Relaxed surfaces of Th2GaAs (P4/mmm)

Miller indices refer to the conventional cell with roughly a = 4.3 Å, c = 6.1 Å. A slab's termination, or an adsorbate's site, needn't be the most stable one. Unless it was free, the lattice is the bulk crystal's, which may come from another functional.

A (001) slab with H added as an adsorbate (As4Ga4HTh8), relaxed in RPBE with the first 8 atoms held:
17
Lattice="4.3064 4.3064 0 -4.3064 4.3064 0 0 0 24.7808" pbc="T T F"
As 0 0 6.421
As 0 4.306 6.421
Th -2.153 2.153 6.694
Th 2.153 2.153 6.694
Th 0 0 9.614
Ga -2.153 2.153 9.614
Ga 2.153 2.153 9.614
Th 0 4.306 9.614
As -4.299 4.311 12.624
As 0.007 4.301 12.624
Th -2.149 2.153 12.676
Th -2.13 6.46 12.676
Th -0.049 4.475 15.55
Th -0.049 8.444 15.55
Ga -2.02 2.153 15.792
Ga 1.901 2.153 15.909
H -0.666 6.46 16.599

A (001) slab with H added as an adsorbate (As4Ga4HTh8), relaxed in RPBE with the first 8 atoms held:
17
Lattice="4.3064 4.3064 0 -4.3064 4.3064 0 0 0 24.7808" pbc="T T F"
As 0 0 6.421
As 0 4.306 6.421
Th -2.153 2.153 6.694
Th 2.153 2.153 6.694
Th 0 0 9.614
Ga -2.153 2.153 9.614
Ga 2.153 2.153 9.614
Th 0 4.306 9.614
As 0 0.009 12.621
As 0 4.297 12.621
Th -2.14 6.46 12.676
Th 2.14 6.46 12.676
Th 0 4.465 15.551
Th 0 8.454 15.551
Ga -1.978 2.153 15.833
Ga 1.978 2.153 15.833
H 0 6.46 16.6

A (001) slab with O added as an adsorbate (As4Ga4OTh8), relaxed in RPBE with the first 8 atoms held:
17
Lattice="4.3064 4.3064 0 -4.3064 4.3064 0 0 0 24.7808" pbc="T T F"
As 0 0 6.421
As 0 4.306 6.421
Th -2.153 2.153 6.694
Th 2.153 2.153 6.694
Th 0 0 9.614
Ga -2.153 2.153 9.614
Ga 2.153 2.153 9.614
Th 0 4.306 9.614
As 0.001 0.007 12.648
As 0.001 4.299 12.648
Th -2.15 2.153 12.663
Th 2.151 2.153 12.651
Th -0.077 0.324 15.648
Th -0.077 3.983 15.648
Ga -1.805 6.46 15.681
Ga 1.683 6.46 15.859
O -0.62 2.153 16.776

A (001) slab with O added as an adsorbate (As4Ga4OTh8), relaxed in RPBE with the first 8 atoms held:
17
Lattice="4.3064 4.3064 0 -4.3064 4.3064 0 0 0 24.7808" pbc="T T F"
As 0 0 6.421
As 0 4.306 6.421
Th -2.153 2.153 6.694
Th 2.153 2.153 6.694
Th 0 0 9.614
Ga -2.153 2.153 9.614
Ga 2.153 2.153 9.614
Th 0 4.306 9.614
As 0 0.024 12.644
As 0 4.282 12.644
Th -2.148 6.46 12.659
Th 2.148 6.46 12.659
Th 0 0.373 15.669
Th 0 3.933 15.669
Ga -1.607 6.459 15.719
Ga 1.607 6.459 15.719
O 0 2.153 16.893
